Relaxed structures: C2/m TaTe2(20-1) on Fm-3m LiBr(100)

2 cells of TaTe2(20-1) on 5 of LiBr(100), with [010] along [011]; the film is strained by +4.8% and −0.6% in the plane and −2.1% along its normal. The learned potential PET-MAD placed the film on the substrate, for up to three pairs of terminations. DFT then relaxed up to 6 Å on each side of the interface, with the rest of the substrate held and the rest of the film rigid, and the same atoms of each slab alone.

The interface (35 Br, 35 Li, 12 Ta and 24 Te atoms), relaxed in r2SCAN+rVV10:
106
Lattice="3.8478 0 0 0 19.2389 0 0 0 44.8" pbc="T T F"
Br 1.925 1.92 7.284
Br 1.925 5.768 7.284
Br 1.925 9.615 7.284
Br 1.925 13.463 7.284
Br 1.925 17.311 7.284
Li 0.002 0.001 7.518
Li 0.002 3.849 7.518
Li 0.002 7.697 7.518
Li 0.002 11.545 7.518
Li 0.002 15.393 7.518
Li 1.936 1.931 9.997
Li 1.936 5.779 9.997
Li 1.936 9.627 9.997
Li 1.936 13.474 9.997
Li 1.936 17.322 9.997
Br 0.002 3.845 10.081
Br 0.002 7.692 10.081
Br 0.002 11.54 10.081
Br 0.002 15.388 10.081
Br 0.002 19.236 10.081
Li 0 0 12.764
Br 1.924 1.924 12.764
Li 0 3.848 12.764
Br 1.924 5.772 12.764
Li 0 7.696 12.764
Br 1.924 9.62 12.764
Li 0 11.543 12.764
Br 1.924 13.467 12.764
Li 0 15.391 12.764
Br 1.924 17.315 12.764
Br 0 0 15.484
Li 1.924 1.924 15.484
Br 0 3.848 15.484
Li 1.924 5.772 15.484
Br 0 7.696 15.484
Li 1.924 9.62 15.484
Br 0 11.543 15.484
Li 1.924 13.467 15.484
Br 0 15.391 15.484
Li 1.924 17.315 15.484
Li 0 0 18.205
Br 1.924 1.924 18.205
Li 0 3.848 18.205
Br 1.924 5.772 18.205
Li 0 7.696 18.205
Br 1.924 9.62 18.205
Li 0 11.543 18.205
Br 1.924 13.467 18.205
Li 0 15.391 18.205
Br 1.924 17.315 18.205
Br 0 -0.002 20.883
Br 0 3.848 20.908
Br 3.847 7.695 20.909
Br 3.846 11.545 20.892
Li 1.922 13.487 20.947
Br 3.846 15.392 20.895
Li 1.923 17.297 20.942
Li 1.924 1.921 20.952
Li 1.923 5.773 20.978
Li 1.922 9.623 20.958
Li 3.847 19.232 23.449
Li 3.845 3.848 23.499
Li 3.844 7.698 23.504
Li 3.844 11.561 23.464
Li 3.845 15.394 23.54
Br 1.921 13.493 23.64
Br 1.922 17.3 23.633
Br 1.925 1.899 23.657
Br 1.921 5.77 23.687
Br 1.922 9.635 23.665
Te 1.93 11.938 27.017
Te 0.005 2.439 27.066
Te 0.005 8.877 27.136
Te 1.929 18.597 27.1
Te 0.004 15.244 27.41
Te 1.929 5.625 27.615
Ta 0.006 12.661 28.849
Ta 1.93 3.024 28.947
Ta 0.005 0.273 28.975
Ta 1.929 9.849 28.992
Ta 1.927 16.676 28.971
Ta 0.004 7.071 29.124
Te 1.929 14.107 30.355
Te 0.005 4.477 30.461
Te 0.005 10.834 30.807
Te 0.004 17.333 30.824
Te 1.929 1.148 30.853
Te 1.928 7.773 30.96
Te 1.927 5.287 33.697
Te 0.003 14.907 33.697
Te 0.009 2.256 33.758
Te 1.933 11.875 33.758
Te 0.005 8.547 34.205
Te 1.929 18.167 34.205
Ta 1.932 3.169 35.619
Ta 0.003 5.96 35.555
Ta 0.008 12.789 35.619
Ta 1.927 15.579 35.555
Ta 0.004 0.41 35.694
Ta 1.928 10.03 35.694
Te 1.93 7.436 37.077
Te 0.006 17.056 37.077
Te 0.011 4.122 37.488
Te 1.934 13.742 37.488
Te 1.931 1.062 37.562
Te 0.008 10.682 37.562

The strained slab of C2/m TaTe2(20-1) alone (12 Ta and 24 Te atoms), relaxed in r2SCAN+rVV10:
36
Lattice="3.8478 0 0 0 19.2389 0 0 0 24" pbc="T T F"
Te 0.012 2.405 6.711
Te 1.939 12.02 6.708
Te 0.014 8.948 6.8
Te 1.936 18.57 6.804
Te 1.936 5.654 7.21
Te 0.011 15.275 7.214
Ta 1.936 3.061 8.579
Ta 0.016 12.677 8.576
Ta 0.013 0.3 8.671
Ta 0.011 7.088 8.741
Ta 1.938 9.916 8.667
Ta 1.934 16.71 8.745
Te 0.012 4.511 10.093
Te 1.938 14.128 10.09
Te 1.936 1.226 10.524
Te 0.015 10.842 10.52
Te 1.936 7.782 10.58
Te 0.011 17.406 10.584
Te 1.936 5.404 13.397
Te 0.012 15.024 13.397
Te 0.018 2.373 13.459
Te 1.942 11.993 13.459
Te 0.015 8.665 13.905
Te 1.938 18.284 13.905
Ta 1.942 3.287 15.32
Ta 0.012 6.077 15.256
Ta 0.018 12.906 15.32
Ta 1.936 15.696 15.256
Ta 0.014 0.527 15.395
Ta 1.938 10.147 15.395
Te 1.939 7.554 16.777
Te 0.015 17.173 16.777
Te 0.02 4.239 17.189
Te 1.944 13.859 17.189
Te 1.941 1.18 17.263
Te 0.017 10.799 17.263
